Relaxed structures: Si/Si0.4375Ge0.5625 on Si0.6875Ge0.3125(001)

Each layer is strained to the substrate's lattice, and an alloy is one quasirandom cell.

A superlattice of the two layers (Ge27Si69), relaxed in r2SCAN:
96
Lattice="7.7782 0 0 0 7.7782 0 0 0 32.8808" pbc="T T T"
Si 3.89 0.015 0.689
Si 3.895 3.877 0.671
Si 7.773 3.896 0.666
Si 0 7.773 0.675
Si 1.944 3.891 2.006
Si 5.835 3.892 2.017
Si 1.943 7.777 2.022
Si 5.836 7.777 2.024
Si 1.943 1.948 3.358
Si 5.836 1.947 3.362
Si 1.945 5.831 3.361
Si 5.833 5.833 3.365
Si 0.001 1.946 4.707
Si 3.889 1.945 4.703
Si 0.001 5.833 4.707
Si 3.889 5.834 4.707
Si 0.001 0 6.05
Si 3.888 0.001 6.049
Si 3.889 3.889 6.05
Si 0 3.89 6.051
Si 1.945 0 7.395
Si 5.833 0 7.394
Si 1.945 3.889 7.394
Si 5.833 3.889 7.394
Si 1.945 1.945 8.738
Si 5.833 1.945 8.739
Si 1.945 5.833 8.738
Si 5.833 5.833 8.739
Si 0.001 1.945 10.081
Si 3.888 1.946 10.082
Si 0.001 5.833 10.082
Si 3.888 5.832 10.084
Si 0 0.001 11.423
Si 3.889 0.001 11.422
Si 0.001 3.888 11.427
Si 3.887 3.888 11.431
Si 1.945 0.001 12.764
Si 5.832 0.001 12.764
Si 1.942 3.887 12.78
Si 5.836 3.888 12.77
Si 1.944 1.935 14.121
Si 5.833 1.941 14.112
Si 1.94 5.842 14.114
Si 5.836 5.837 14.106
Si 3.892 5.837 15.44
Si 3.892 1.941 15.455
Si 7.774 1.915 15.459
Si 7.774 5.86 15.455
Ge -0.001 3.888 16.813
Ge 3.889 3.897 16.831
Ge 3.914 7.77 16.843
Si 7.755 7.777 16.832
Ge 1.913 7.759 18.237
Si 5.864 7.759 18.227
Ge 1.934 3.909 18.271
Ge 5.844 3.907 18.27
Si 5.869 5.873 19.622
Ge 1.938 1.934 19.688
Ge 5.842 1.901 19.657
Si 1.911 5.845 19.652
Si 3.898 1.93 21.044
Ge 3.897 5.846 20.984
Si 7.771 5.868 21.01
Si 7.771 1.912 21.068
Ge 3.889 0.013 22.448
Ge 3.921 3.874 22.419
Ge 7.748 3.904 22.388
Si 7.777 7.763 22.418
Ge 1.932 3.91 23.825
Si 5.848 3.911 23.822
Si 1.911 7.754 23.796
Si 5.866 7.756 23.796
Ge 1.904 1.902 25.213
Ge 5.873 1.936 25.182
Si 5.844 5.842 25.155
Si 1.934 5.87 25.183
Ge 3.897 5.849 26.54
Ge 3.898 1.931 26.602
Si 7.768 1.91 26.63
Ge 7.77 5.87 26.573
Si 7.747 0.012 28.007
Ge 0 3.875 27.974
Ge 3.889 3.908 27.998
Ge 3.921 7.76 28.035
Ge 1.934 3.914 29.43
Ge 5.844 3.913 29.429
Ge 1.909 7.756 29.407
Si 5.868 7.755 29.416
Ge 1.941 1.94 30.849
Ge 5.838 1.915 30.826
Si 1.909 5.842 30.823
Si 5.871 5.862 30.804
Si 3.895 1.936 32.221
Si 7.774 1.94 32.229
Ge 3.893 5.845 32.169
Si 7.775 5.841 32.191
